Relaxed structures from a DFT study of these cases:
- C on O's site with added F near the interface of amorphous SiO2 on amorphous InGaZnO4 (model 2)
- C on O's site near the interface of amorphous SiO2 on amorphous InGaZnO4 (model 2)

They can include metastable forms and reference structures, such as a clean host or a free molecule. Learned potentials proposed many of the starting structures, and made any amorphous part.

A periodic cell (CGa20In20O149Si35Zn20, charge +3, net moment 1 μB), relaxed in r2SCAN:
245
Lattice="11 0 0 0 11 0 0 0 26.7144" pbc="T T T"
In 8.443 5.755 0.039
O 3.532 8.995 0.141
Zn 9.057 1.097 0.181
O 7.027 1.421 0.189
Zn 10.807 3.466 0.526
O 7.271 3.917 0.528
O 6.74 6.856 0.699
Zn 5.885 0.109 0.889
O 6.766 9.416 0.889
O 9.757 10.476 0.947
Ga 2.559 10.447 1.081
Zn 2.689 7.495 1.175
O 9.76 7.731 1.22
Zn 2.462 2.438 1.659
O 3.956 6.168 1.664
O 1.448 9.108 1.81
O 4.244 10.99 1.784
O 9.667 2.382 1.857
O 1.106 3.983 1.964
O 9.127 5.263 2.056
O 1.64 0.776 2.183
Zn 10.761 6.475 2.236
In 8.496 9.144 2.163
Zn 10.593 0.582 2.4
In 7.926 3.393 2.519
In 5.751 6.574 2.508
O 3.527 3.189 3.04
O 1.492 6.741 2.977
In 2.829 5.12 3.093
O 6.68 1.974 3.388
O 7.479 7.593 3.388
Ga 4.575 10.221 3.452
O 8.935 10.742 3.458
In 0.003 3.321 3.586
O 6.804 5.023 3.602
Ga 1.625 8.509 3.578
Ga 8.528 5.96 3.746
O 3.507 8.729 3.779
O 6.358 10.149 3.833
Zn 4.894 2.317 4.036
Zn 1.933 0.765 4.242
O 0.129 1.43 4.345
Ga 7.437 0.603 4.373
O 9.225 4.002 4.381
O 4.481 6.179 4.363
O 10.069 6.744 4.358
O 3.864 0.568 4.498
O 0.898 9.864 4.711
O 1.548 4.462 4.997
Zn 6.939 8.601 5.071
Zn 10.003 10.791 5.128
Ga 5.798 5.133 5.277
Ga 3.814 7.612 5.398
O 4.627 3.607 5.627
O 1.833 7.585 5.608
O 8.642 1.164 5.738
In 0.298 6.02 5.841
O 8.508 9.427 5.939
Ga 2.799 3.473 6.024
O 5.067 8.947 5.997
O 6.68 6.751 6.125
O 6.104 1.117 6.234
O 2.346 1.676 6.28
In 9.042 3.164 6.333
O 7.116 4.261 6.354
Ga 1.429 9.252 6.381
In 4.383 0.041 6.508
O 4.01 6.577 7.008
O 9.661 5.257 7.058
Zn 6.019 2.875 7.229
O 0.001 10.824 7.18
Ga 7.838 5.819 7.26
O 2.8 9.941 7.309
Zn 7.611 0.636 7.401
O 10.864 2.937 7.425
Ga 0.947 1.495 7.474
Zn 5.552 7.696 7.525
Ga 8.699 9.073 7.674
O 2.758 3.927 7.817
O 0.345 8.769 7.909
O 8.008 2.446 8.133
C 10.613 9.934 8.145
Ga 3.047 5.689 8.244
O 1.156 6.036 8.194
O 8.422 7.401 8.26
Zn 10.931 4.474 8.613
O 4.492 0.673 8.65
O 7.794 10.281 8.788
Zn 3.344 2.408 8.898
O 5.378 3.204 9.011
O 7.162 5.421 9.019
O 5.324 8.624 9.121
O 1.645 1.294 9.158
Ga 0.796 7.497 9.29
In 3.608 9.816 9.255
Ga 8.578 2.834 9.814
O 4.056 5.834 9.798
Ga 8.7 6.314 9.828
Zn 9.547 10.675 9.835
Ga 5.643 4.8 9.898
O 2.417 8.082 9.891
O 9.909 1.573 10.099
O 9.486 4.532 10.118
O 10.311 7.348 10.258
In 5.36 1.5 10.476
Ga 0.645 1.994 10.534
In 6.828 9.008 10.471
O 3.646 2.643 10.847
O 1.005 3.814 10.798
O 7.366 2.256 11.113
Ga 3.635 7.168 11.215
O 7.859 7.224 11.191
O 3.487 10.595 11.171
O 8.739 9.847 11.428
O 6.054 10.743 11.407
Ga 2.71 3.951 11.643
O 5.901 4.831 11.717
Zn 10.583 4.717 11.94
O 5.287 7.948 11.896
In 1.654 10.186 11.939
O 0.832 1.1 12.112
O 2.946 5.72 12.238
In 9.618 8.061 12.309
In 7.637 0.489 12.497
O 2.734 8.304 12.521
Zn 6.897 3.482 12.702
O 10.768 6.395 12.792
In 6.682 6.459 12.813
In 4.39 9.665 12.961
Zn 1.451 7.029 13.29
O 0.267 9.203 13.283
O 2.535 3.442 13.396
O 6.17 1.915 13.486
O 8.08 4.822 13.503
O 10.327 3.545 13.588
O 9.062 0.805 13.832
O 8.13 7.677 13.826
In 0.899 2.144 13.921
O 2.406 10.575 13.935
In 3.443 5.052 14.301
O 5.667 10.559 14.254
O 5.245 6.232 14.399
Si 9.162 4.182 14.574
Si 1.087 9.902 14.577
Si 5.604 1.093 14.79
O 0.137 0.105 15.106
O 2.143 6.463 15.128
Si 9.489 0.065 15.181
O 4.117 1.588 15.198
O 8.87 9.598 15.306
O 8.287 3.096 15.391
Si 8.123 8.184 15.377
O 3.973 8.25 15.571
O 1.615 2.538 15.736
O 9.829 5.109 15.731
Si 5.251 7.247 15.711
O 1.351 8.848 15.745
O 6.554 8.159 15.792
O 6.562 1.3 16.081
Si 2.488 7.751 16.083
Si 3.136 2.431 16.159
O 3.861 3.995 16.175
O 9.138 0.873 16.512
Si 7.968 1.977 16.517
O 8.89 7.339 16.488
O 5.024 6.247 16.951
Si 9.382 5.922 17.078
Si 4.616 4.768 17.46
O 3.143 1.922 17.669
O 2.55 7.544 17.656
O 5.904 3.943 17.875
O 8.175 5.194 17.868
O 8.014 2.559 18.007
O 10.553 6.2 18.147
O 0.73 0.766 18.409
Si 7.392 3.946 18.528
O 3.593 4.839 18.672
Si 1.995 1.757 18.799
O 1.377 3.179 19.248
Si 2.562 7.922 19.241
O 9.855 9.761 19.247
O 2.975 9.456 19.497
Si 10.832 0.042 19.569
Si 10.834 6.543 19.721
O 1.112 7.521 19.799
O 2.872 1.083 19.982
O 3.632 7.036 20.042
O 7.382 3.961 20.13
Si 3.753 5.443 20.183
O 9.89 1.122 20.351
O 9.654 7.41 20.429
O 0.079 5.128 20.488
Si 1.216 3.976 20.65
Si 9.259 8.975 20.586
O 0.933 10.516 20.649
Si 2.531 10.612 20.553
O 5.205 5.2 20.767
O 7.664 9.037 20.933
O 2.599 4.733 21.049
Si 6.48 4.46 21.382
Si 9.359 0.569 21.789
O 0.946 2.841 21.774
O 9.783 9.955 21.829
O 7.736 0.524 21.893
O 3.152 10.505 22.014
Si 7.203 9.994 22.19
O 5.924 3.214 22.251
O 7.305 5.501 22.267
O 5.612 9.848 22.293
O 10.019 1.471 22.955
Si 4.388 10.595 23.018
Si 0.444 2.218 23.163
O 4.898 1.074 23.413
O 9.603 4.943 23.388
O 8.851 7.379 23.362
Si 8.262 5.868 23.504
Si 5.346 2.599 23.603
O 7.796 9.695 23.686
O 1.383 1.171 24.01
O 3.994 3.346 24.178
O 0.465 3.423 24.236
O 0.94 5.961 24.256
Si 8.864 8.666 24.337
O 3.886 9.897 24.387
Si 10.777 4.848 24.462
O 6.491 2.78 24.76
O 3.203 7.311 24.799
O 10.298 9.203 24.789
O 7.561 5.627 24.916
Si 3.997 8.62 25.345
Si 2.054 6.317 25.366
O 5.574 8.262 25.424
Si 1.225 1.21 25.627
Si 3.488 3.483 25.697
O 8.177 8.188 25.771
O 2.75 4.907 25.913
O 10.26 4.872 26.032
O 10.81 1.769 26.204
O 2.412 2.298 26.246
O 1.538 10.754 26.265
Si 6.391 2.872 26.368
Si 6.742 8.202 26.496
O 1.297 7.084 26.59
O 4.778 3.135 26.68
In 0.003 8.97 26.688

A periodic cell (CGa20In20O149Si35Zn20, charge +2), relaxed in r2SCAN:
245
Lattice="11 0 0 0 11 0 0 0 26.7144" pbc="T T T"
In 8.394 5.837 0.065
O 3.57 9.067 0.079
Zn 9.003 1.194 0.205
O 6.986 1.478 0.181
Zn 10.771 3.541 0.511
O 7.254 3.972 0.476
O 6.633 6.928 0.646
O 6.75 9.511 0.815
Zn 5.847 0.179 0.915
O 9.725 10.565 0.942
Ga 2.549 10.483 1.026
Zn 2.668 7.571 1.071
O 9.702 7.835 1.151
Zn 2.432 2.494 1.669
O 3.845 6.255 1.664
O 4.184 0.098 1.774
O 1.51 9.088 1.754
O 9.593 2.483 1.856
O 1.081 4.026 1.923
O 1.586 0.811 2.066
O 8.998 5.402 2.095
In 8.464 9.253 2.152
Zn 10.571 6.639 2.326
Zn 10.537 0.675 2.398
In 7.847 3.536 2.524
In 5.64 6.716 2.489
O 3.556 3.287 2.958
In 2.766 5.178 3.09
O 1.319 6.751 3.14
O 7.334 7.781 3.268
O 6.578 2.112 3.393
In 10.905 3.475 3.54
O 6.648 5.07 3.484
Ga 4.53 10.364 3.453
O 8.935 10.809 3.519
Ga 1.732 8.544 3.555
O 3.612 8.785 3.733
O 6.312 10.306 3.774
Ga 8.279 6.143 3.924
Zn 1.891 0.731 4.054
Zn 4.795 2.454 4.131
O 0.217 1.608 4.27
O 9.857 7.059 4.251
Ga 7.371 0.745 4.36
O 9.165 4.175 4.397
O 4.442 6.27 4.382
O 0.984 9.951 4.498
O 3.751 0.668 4.572
O 1.481 4.547 4.919
Zn 6.947 8.742 5.02
Zn 10.06 0.141 5.139
Ga 5.786 5.177 5.227
In 0.315 6.282 5.44
Ga 3.837 7.702 5.46
O 8.617 1.416 5.593
O 7.133 6.629 5.582
O 1.919 7.707 5.584
O 4.503 3.801 5.699
O 5.153 8.99 6.021
O 6.111 1.092 6.174
Ga 2.704 3.922 6.232
O 8.144 9.764 6.205
Ga 1.118 9.466 6.316
In 9.021 3.289 6.363
O 7.062 4.276 6.402
In 4.396 -0.001 6.511
O 0.088 0.048 6.807
O 2.53 2.214 6.916
O 9.746 5.485 6.854
O 4.285 6.71 7.064
Zn 6.107 2.769 7.2
Ga 7.887 5.898 7.181
O 2.712 9.884 7.224
Zn 7.777 0.454 7.252
Ga 0.847 1.527 7.513
O 10.759 3 7.532
C 10.775 8.502 7.477
Zn 5.734 7.945 7.619
O 2.063 5.017 7.673
Ga 8.796 8.881 7.676
O 7.596 7.526 8.105
O 8.002 2.217 8.157
Zn 0.15 4.744 8.213
O 0.51 7.932 8.3
Ga 3.203 6.251 8.447
O 4.514 0.524 8.609
Zn 3.308 2.212 8.784
O 5.29 3.108 8.894
O 7.431 5.091 8.929
O 8.103 10.044 9.007
O 1.593 1.164 9.182
In 3.392 9.803 9.188
O 5.077 8.588 9.302
O 10.452 5.924 9.558
Ga 5.816 4.623 9.793
O 4.398 5.781 9.786
O 2.404 7.32 9.826
Ga 8.594 2.427 9.872
O 9.977 1.256 10.133
Ga 8.714 5.61 10.126
Ga 0.55 7.258 10.219
Zn 9.533 10.411 10.285
In 5.35 1.355 10.386
In 6.821 8.84 10.445
Ga 0.664 1.839 10.6
O 3.644 2.5 10.748
O 10.946 8.989 10.796
O 9.079 3.946 10.878
O 1.06 3.62 10.953
O 7.288 1.865 11.106
O 3.21 10.498 11.079
Ga 3.862 6.977 11.222
O 8.172 7.012 11.19
O 5.832 10.568 11.411
O 6.173 4.684 11.6
Ga 2.789 3.773 11.671
O 8.407 9.667 11.781
In 1.446 9.994 11.942
Zn 10.65 4.531 11.97
O 5.489 7.778 11.953
O 0.127 6.513 12.062
O 0.773 0.973 12.219
O 3.134 5.542 12.238
O 2.862 8.183 12.366
Zn 7.172 3.308 12.539
In 9.639 8.099 12.465
In 7.352 0.272 12.706
In 6.834 6.285 12.812
In 4.361 9.666 12.792
Zn 1.558 7.048 13.283
O 2.672 3.301 13.447
O 6.16 1.99 13.571
O 8.112 4.652 13.628
O 0.384 8.847 13.596
O 10.478 3.585 13.727
O 8.96 0.707 13.871
In 0.981 2.072 13.941
O 2.434 10.423 13.902
O 8.357 7.343 13.954
O 5.667 10.588 14.176
In 3.511 4.99 14.289
O 5.325 6.128 14.383
Si 9.235 4.099 14.68
Si 1.176 9.809 14.697
Si 5.601 1.106 14.819
O 0.152 0.024 15.067
O 2.173 6.47 15.094
O 8.978 9.435 15.224
Si 9.499 10.954 15.166
O 4.107 1.501 15.281
Si 8.215 8.042 15.423
O 8.501 2.965 15.549
O 4.064 8.148 15.596
Si 5.345 7.155 15.674
O 6.62 8.114 15.682
O 1.628 2.509 15.779
O 9.845 5.144 15.773
O 1.535 8.917 15.975
O 6.581 1.251 16.106
Si 2.583 7.699 16.128
Si 3.152 2.419 16.196
O 3.916 3.964 16.185
O 9.114 0.642 16.562
Si 8.02 1.826 16.584
O 8.84 7.297 16.686
O 5.197 6.165 16.941
Si 9.399 5.859 17.168
Si 4.702 4.718 17.468
O 3.164 1.959 17.719
O 2.67 7.389 17.686
O 5.944 3.839 17.923
O 8.246 5.032 17.928
O 8.021 2.388 18.087
O 10.588 6.14 18.21
O 0.724 0.792 18.38
Si 7.432 3.801 18.58
O 3.648 4.853 18.651
Si 1.982 1.776 18.807
Si 2.615 7.89 19.237
O 9.82 9.775 19.216
O 1.369 3.198 19.264
O 3.023 9.437 19.435
Si 10.828 0.036 19.524
Si 10.878 6.557 19.761
O 1.14 7.555 19.77
O 2.84 1.072 19.985
O 3.642 7.021 20.108
O 7.434 3.857 20.182
Si 3.811 5.426 20.171
O 9.93 1.136 20.328
O 9.691 7.433 20.442
Si 2.529 10.575 20.497
O 0.164 5.173 20.567
Si 9.263 8.992 20.574
O 0.934 10.437 20.557
Si 1.267 3.984 20.678
O 5.293 5.206 20.677
O 7.668 9.045 20.914
O 2.691 4.676 21.047
Si 6.511 4.445 21.38
O 7.737 0.548 21.823
Si 9.361 0.595 21.756
O 0.971 2.851 21.789
O 9.789 9.984 21.804
O 3.131 10.464 21.961
O 5.874 3.244 22.242
O 5.603 9.891 22.236
Si 7.195 10.026 22.15
O 7.307 5.509 22.256
O 9.992 1.514 22.923
Si 4.365 10.617 22.962
Si 0.417 2.251 23.169
O 4.844 1.105 23.345
O 8.817 7.426 23.33
O 9.592 4.994 23.365
Si 8.249 5.909 23.5
Si 5.294 2.623 23.589
O 7.782 9.748 23.647
O 1.34 1.2 24.012
O 3.943 3.366 24.158
O 0.421 3.46 24.232
O 0.933 5.988 24.204
Si 8.836 8.71 24.313
O 3.853 9.933 24.324
Si 10.753 4.898 24.453
O 6.443 2.793 24.737
O 3.208 7.343 24.756
O 10.269 9.253 24.753
O 7.555 5.67 24.909
Si 2.039 6.363 25.317
O 5.58 8.333 25.331
Si 4.001 8.663 25.284
Si 1.187 1.252 25.631
Si 3.45 3.522 25.682
O 8.146 8.232 25.735
O 2.723 4.953 25.878
O 10.228 4.946 26.013
O 10.778 1.823 26.211
O 2.382 2.335 26.225
O 1.5 10.776 26.223
Si 6.359 2.926 26.349
O 1.275 7.16 26.509
Si 6.706 8.274 26.455
O 4.748 3.195 26.652
In 10.969 9.041 26.661

A periodic cell (CGa20In20O149Si35Zn20, charge +1, net moment 1 μB), relaxed in r2SCAN:
245
Lattice="11 0 0 0 11 0 0 0 26.7144" pbc="T T T"
O 3.545 9.142 0.085
O 7.028 1.504 0.196
Zn 9.056 1.236 0.297
O 7.262 4.011 0.375
Zn 10.654 3.734 0.662
O 6.754 6.938 0.702
Zn 5.898 0.182 0.918
O 6.823 9.521 0.866
O 9.759 10.593 1.024
Zn 2.689 7.634 1.108
O 9.686 7.851 1.139
Ga 2.547 10.544 1.063
O 4.213 0.171 1.734
Zn 2.39 2.515 1.68
O 3.933 6.357 1.66
O 9.314 5.147 1.823
O 1.526 9.136 1.802
O 9.564 2.466 2.016
O 1.078 4.026 2.006
O 1.597 0.838 2.145
Zn 10.561 6.623 2.283
In 8.534 9.273 2.258
In 7.825 3.641 2.395
Zn 10.548 0.702 2.518
In 5.727 6.805 2.535
O 3.732 3.379 2.669
In 2.826 5.184 2.998
O 1.365 6.799 3.101
O 6.635 2.259 3.405
O 7.355 7.88 3.411
Ga 4.564 10.464 3.426
O 6.895 5.197 3.541
Ga 1.801 8.629 3.621
O 8.959 10.862 3.613
In 10.876 3.522 3.656
O 3.704 8.86 3.665
O 6.349 10.465 3.74
Zn 4.777 2.519 3.99
Zn 1.874 0.757 4.15
O 9.905 7.217 4.128
O 4.564 6.349 4.34
Ga 8.33 6.307 4.315
Ga 7.403 0.895 4.394
O 0.208 1.646 4.351
O 3.772 0.77 4.51
O 0.997 9.989 4.61
O 1.638 4.54 4.808
O 9.566 4.639 4.856
Zn 6.938 8.967 5.04
In 0.52 6.314 5.143
Ga 5.781 5.182 5.211
Zn 10.034 0.189 5.272
Ga 3.951 7.781 5.419
O 4.462 3.835 5.477
O 2.076 7.793 5.493
O 8.627 1.562 5.652
O 7.131 6.683 5.766
O 5.171 9.13 6.027
O 6.13 1.105 6.201
Ga 2.757 3.927 6.226
O 8.229 9.825 6.225
O 6.959 4.269 6.385
In 4.31 0.2 6.512
Ga 1.097 9.486 6.471
In 8.986 3.38 6.599
O 2.578 2.153 6.767
O 0.07 0.091 6.93
O 4.418 6.747 7.016
O 10.723 6.955 6.961
Zn 6.021 2.781 7.231
O 2.716 10.053 7.218
Zn 7.755 0.48 7.33
C 10.779 8.233 7.354
Ga 0.894 1.613 7.471
O 10.893 3.142 7.467
Ga 7.446 5.83 7.456
O 2.074 5.083 7.571
Zn 5.761 8.095 7.609
Ga 8.864 8.887 7.679
O 9.099 5.1 7.927
O 7.845 2.262 8.239
O 7.593 7.626 8.235
Zn 0.157 4.925 8.251
Ga 3.18 6.371 8.305
O 4.772 3.576 8.398
O 4.542 0.594 8.678
Zn 3.351 2.314 8.756
O 8.188 10.115 8.959
O 2.256 7.823 9.099
O 1.645 1.404 9.187
O 6.883 5.293 9.186
In 3.436 9.729 9.15
Ga 0.405 7.817 9.321
O 5.144 8.585 9.352
O 10.67 6.186 9.703
Ga 8.729 5.623 9.799
Ga 8.454 2.471 9.95
Ga 5.364 4.503 9.903
O 4.001 5.828 9.882
O 9.907 1.357 10.175
Zn 9.575 10.485 10.27
In 6.963 8.712 10.385
Ga 0.598 1.92 10.589
O 0.045 9.14 10.594
In 5.101 1.07 10.655
O 4.017 2.864 10.736
O 9.068 4.042 10.723
O 1.066 3.647 11.035
O 7.128 1.853 11.135
O 8.196 6.951 11.078
O 3.374 10.609 11.062
Ga 3.985 6.893 11.374
O 5.94 10.379 11.508
Ga 2.78 3.8 11.707
O 5.874 4.675 11.728
O 8.526 9.607 11.731
In 1.543 10.007 11.835
Zn 10.542 4.569 11.947
O 5.532 7.711 12.043
O 2.848 8.169 12.146
O 0.865 0.971 12.154
In 9.719 7.963 12.336
O 3.061 5.562 12.363
Zn 6.885 3.265 12.59
O 10.902 6.312 12.589
In 7.436 0.191 12.704
In 6.925 6.203 12.749
In 4.428 9.53 12.853
Zn 1.571 6.928 13.168
O 2.768 3.207 13.447
O 0.45 8.89 13.431
O 6.141 1.819 13.619
O 8.073 4.54 13.572
O 10.41 3.413 13.682
O 2.541 10.346 13.832
O 9.022 0.645 13.861
In 0.999 2.054 13.907
O 8.326 7.368 13.88
O 5.716 10.427 14.25
In 3.584 4.916 14.323
O 5.404 6.048 14.394
Si 9.198 3.977 14.626
Si 1.24 9.755 14.586
Si 5.629 0.932 14.885
O 0.235 10.974 15.015
O 2.251 6.409 15.065
Si 9.582 10.897 15.149
O 4.142 1.354 15.35
O 9.037 9.391 15.255
Si 8.264 7.99 15.375
O 8.39 2.893 15.506
O 4.134 8.095 15.543
O 9.842 4.981 15.745
Si 5.409 7.084 15.666
O 1.67 2.427 15.76
O 6.687 8.032 15.753
O 1.579 8.849 15.863
Si 2.641 7.651 16.062
O 6.627 1.084 16.158
Si 3.183 2.321 16.201
O 3.958 3.861 16.187
O 9.22 0.633 16.533
Si 8.05 1.744 16.575
O 8.95 7.207 16.589
O 5.201 6.097 16.937
Si 9.421 5.759 17.109
Si 4.721 4.646 17.46
O 2.722 7.388 17.634
O 3.182 1.898 17.737
O 5.951 3.757 17.932
O 8.226 4.992 17.878
O 8.061 2.335 18.071
O 10.583 6.021 18.195
O 0.75 0.737 18.379
Si 7.453 3.746 18.552
O 3.659 4.799 18.635
Si 2 1.723 18.818
Si 2.623 7.856 19.185
O 9.824 9.735 19.212
O 1.39 3.151 19.261
O 3.039 9.398 19.421
Si 10.845 10.984 19.515
Si 10.892 6.503 19.72
O 1.132 7.527 19.672
O 2.843 1.021 20.011
Si 3.835 5.389 20.147
O 3.617 6.977 20.085
O 7.464 3.824 20.156
O 9.962 1.099 20.312
O 9.715 7.388 20.42
O 0.942 10.37 20.549
Si 2.537 10.515 20.5
O 0.226 5.149 20.562
O 5.337 5.222 20.623
Si 9.282 8.947 20.573
Si 1.308 3.941 20.674
O 7.687 9.003 20.92
O 2.746 4.61 21.041
Si 6.553 4.464 21.338
Si 9.382 0.571 21.739
O 7.757 0.524 21.787
O 1.004 2.8 21.776
O 9.802 9.956 21.799
O 3.13 10.372 21.968
Si 7.215 10.008 22.137
O 5.895 3.304 22.236
O 7.383 5.541 22.17
O 5.622 9.886 22.213
O 9.996 1.508 22.899
Si 4.381 10.613 22.934
O 4.811 1.138 23.209
Si 0.423 2.24 23.165
O 9.676 5.051 23.284
O 8.868 7.463 23.303
Si 8.313 5.934 23.429
Si 5.286 2.631 23.547
O 7.791 9.756 23.643
O 1.293 1.198 24.066
O 3.946 3.371 24.141
O 0.453 3.482 24.181
O 1.022 6.015 24.174
Si 8.861 8.731 24.309
O 3.943 9.979 24.344
Si 10.823 4.936 24.392
O 6.445 2.72 24.693
O 7.597 5.666 24.822
O 3.244 7.399 24.77
O 10.276 9.292 24.783
Si 2.086 6.402 25.327
Si 4.03 8.712 25.321
O 5.597 8.345 25.432
Si 1.146 1.332 25.687
Si 3.468 3.54 25.675
O 8.162 8.215 25.711
O 2.78 4.992 25.879
O 10.286 5.005 25.927
O 2.381 2.383 26.225
O 10.765 1.951 26.288
Si 6.377 2.914 26.3
O 1.454 10.854 26.29
O 1.31 7.19 26.519
Si 6.767 8.289 26.51
O 4.779 3.191 26.604
In 8.466 5.87 26.68
In 10.979 9.086 26.702

A periodic cell (CGa20In20O149Si35Zn20, charge -1, net moment 1 μB), relaxed in r2SCAN:
245
Lattice="11 0 0 0 11 0 0 0 26.7144" pbc="T T T"
In 0.084 8.954 0.009
O 3.566 8.985 0.122
O 7.123 1.445 0.174
In 8.507 5.855 0.158
Zn 9.125 1.09 0.254
O 7.337 3.956 0.488
Zn 10.807 3.478 0.581
O 6.721 6.958 0.645
O 6.86 9.558 0.902
O 9.845 10.45 0.971
Ga 2.642 10.442 1.103
Zn 2.712 7.471 1.198
O 9.79 7.665 1.163
Zn 6.169 0.342 1.436
O 3.973 6.131 1.625
Zn 2.442 2.382 1.743
O 1.529 9.078 1.805
O 4.314 10.993 1.806
O 9.667 2.352 1.857
O 1.109 3.904 2.003
O 9.105 5.258 2.147
O 1.687 0.713 2.2
In 8.555 9.113 2.175
Zn 10.673 6.48 2.419
Zn 10.639 0.533 2.488
In 7.933 3.367 2.519
In 5.77 6.519 2.47
O 3.716 3.22 2.822
O 1.509 6.706 2.903
In 2.852 5.074 3.084
O 6.683 1.743 3.184
O 7.508 7.564 3.261
O 6.71 4.843 3.459
Ga 4.599 10.166 3.451
O 9.014 10.655 3.521
Ga 1.748 8.448 3.601
In 10.97 3.334 3.666
O 3.653 8.618 3.692
O 6.401 10.114 3.733
Zn 4.886 2.214 3.937
Ga 8.414 5.924 4.002
O 0.151 1.399 4.299
O 4.517 6.066 4.34
Zn 1.929 0.654 4.376
O 9.15 3.983 4.441
O 10.089 6.707 4.394
O 3.89 0.5 4.532
Ga 7.467 0.518 4.455
O 0.995 9.813 4.692
O 1.575 4.378 4.928
Zn 7.026 8.531 4.999
Ga 5.795 4.916 5.175
Zn 10.075 10.809 5.244
Ga 3.969 7.53 5.398
O 4.583 3.42 5.521
O 7.172 6.454 5.514
O 2.035 7.511 5.45
O 8.72 1.26 5.671
In 0.385 6.006 5.85
Ga 2.767 3.372 6.036
O 5.239 8.834 5.958
O 8.274 9.656 6.013
O 6.226 0.927 6.213
O 2.201 1.617 6.312
O 6.999 4.136 6.418
Ga 1.354 9.011 6.391
In 9.056 3.169 6.466
In 4.461 10.904 6.513
O 4.367 6.521 6.996
O 9.58 5.247 7.07
Ga 7.771 5.781 7.167
O 2.823 9.789 7.179
Zn 7.844 0.389 7.341
Zn 6.076 2.647 7.28
O 10.78 10.73 7.303
Ga 0.79 1.356 7.538
Ga 8.937 8.854 7.54
O 10.86 2.957 7.597
Zn 5.745 7.824 7.631
C 10.885 9.174 7.626
O 2.867 3.978 7.767
O 1.279 6.145 7.78
O 7.746 7.517 7.986
Ga 3.083 5.807 8.11
O 7.986 2.241 8.174
O 4.385 0.703 8.559
Zn 10.978 4.811 8.595
Zn 3.24 2.425 8.844
O 8.167 10.086 8.854
O 5.388 3.15 9.013
O 7.153 5.319 8.96
O 5.228 8.851 9.119
O 1.609 1.244 9.191
In 3.395 9.865 9.207
Ga 0.481 8.096 9.274
O 10.348 6.599 9.526
O 4.054 5.86 9.725
O 2.347 8.009 9.718
Ga 5.589 4.777 9.838
Ga 8.522 2.658 9.869
Ga 8.617 6.044 9.868
O 9.891 1.466 10.186
Zn 9.529 10.591 10.177
In 5.245 1.486 10.41
O 9.204 4.312 10.428
In 6.815 9.044 10.398
Ga 0.61 1.998 10.542
O 10.894 9.244 10.748
O 3.581 2.708 10.802
O 0.939 3.827 10.805
Ga 3.561 7.213 11.076
O 7.967 7.234 11.12
O 3.271 10.68 11.108
O 7.259 2.137 11.161
O 5.857 10.749 11.389
Ga 2.641 4 11.608
O 5.925 4.877 11.658
O 8.397 9.849 11.703
O 5.276 7.952 11.826
Zn 10.481 4.713 11.91
In 1.441 10.131 11.881
O 0.79 1.143 12.161
O 2.927 5.769 12.176
In 9.61 8.193 12.304
O 2.711 8.349 12.419
O 10.756 6.481 12.545
In 7.383 0.464 12.634
Zn 6.918 3.508 12.593
In 6.681 6.522 12.728
In 4.321 9.779 12.76
Zn 1.371 7.165 13.215
O 2.538 3.522 13.404
O 6.112 2.073 13.589
O 10.304 3.585 13.64
O 8.012 4.821 13.572
O 0.278 9.063 13.558
O 8.916 0.817 13.899
In 0.911 2.203 13.9
O 8.162 7.627 13.859
O 2.375 10.606 13.904
In 3.419 5.202 14.204
O 5.606 10.665 14.178
O 5.249 6.316 14.386
Si 9.12 4.188 14.598
Si 1.112 9.958 14.653
Si 5.543 1.17 14.809
O 0.108 0.171 15.104
O 2.114 6.618 15.091
Si 9.464 0.076 15.189
O 4.057 1.636 15.243
O 8.918 9.578 15.349
Si 8.142 8.182 15.379
O 8.298 3.115 15.493
O 4.009 8.311 15.649
O 9.807 5.143 15.743
Si 5.279 7.308 15.699
O 1.571 2.632 15.751
O 6.572 8.234 15.795
O 1.47 9.06 15.946
O 6.506 1.308 16.121
Si 3.098 2.553 16.143
Si 2.51 7.842 16.102
O 3.841 4.103 16.162
Si 7.933 1.953 16.545
O 9.087 0.833 16.56
O 8.836 7.344 16.56
O 5.108 6.296 16.956
Si 9.375 5.929 17.094
Si 4.64 4.83 17.434
O 3.141 2.056 17.666
O 2.58 7.486 17.666
O 5.908 3.971 17.865
O 8.219 5.162 17.925
O 7.96 2.515 18.058
O 10.564 6.215 18.157
O 0.75 0.827 18.392
Si 7.382 3.931 18.541
O 3.655 4.902 18.689
Si 2.009 1.824 18.782
Si 2.586 7.936 19.22
O 9.889 9.801 19.233
O 1.381 3.226 19.277
O 2.998 9.482 19.434
Si 10.866 0.085 19.548
Si 10.86 6.575 19.718
O 1.132 7.561 19.795
O 2.906 1.117 19.935
O 7.363 3.974 20.147
O 3.646 7.085 20.076
Si 3.799 5.49 20.201
O 9.934 1.165 20.337
O 9.684 7.452 20.423
O 0.118 5.176 20.514
Si 2.579 10.642 20.499
Si 9.3 9.018 20.578
O 0.981 10.549 20.61
Si 1.249 4.017 20.684
O 5.24 5.275 20.825
O 7.709 9.081 20.931
O 2.642 4.766 21.056
Si 6.499 4.479 21.423
Si 9.399 0.611 21.776
O 0.987 2.877 21.799
O 9.841 10.004 21.802
O 7.774 0.562 21.853
O 3.238 10.524 21.935
O 5.913 3.218 22.24
Si 7.259 10.033 22.203
O 7.354 5.473 22.329
O 5.673 9.849 22.316
O 10.05 1.511 22.939
Si 4.422 10.592 23.012
Si 0.479 2.245 23.195
O 8.827 7.442 23.349
O 4.938 1.069 23.396
O 9.686 5.033 23.403
Si 5.381 2.597 23.618
Si 8.317 5.909 23.557
O 7.909 9.787 23.671
O 1.409 1.185 24.015
O 4.03 3.335 24.18
O 0.478 3.447 24.249
O 1.043 5.951 24.238
O 3.84 9.873 24.321
Si 8.918 8.71 24.361
Si 10.837 4.891 24.506
O 6.558 2.781 24.728
O 3.339 7.285 24.78
O 10.383 9.168 24.787
O 7.669 5.679 24.982
Si 4.053 8.645 25.343
Si 2.158 6.323 25.352
O 5.653 8.431 25.39
Si 1.281 1.217 25.653
Si 3.552 3.472 25.721
O 8.206 8.297 25.775
O 2.826 4.905 25.9
O 10.316 4.908 26.058
O 10.863 1.78 26.205
O 2.469 2.3 26.229
O 1.612 10.76 26.263
Si 6.484 2.879 26.355
O 1.382 7.12 26.523
Si 6.776 8.352 26.524
O 4.868 3.131 26.642
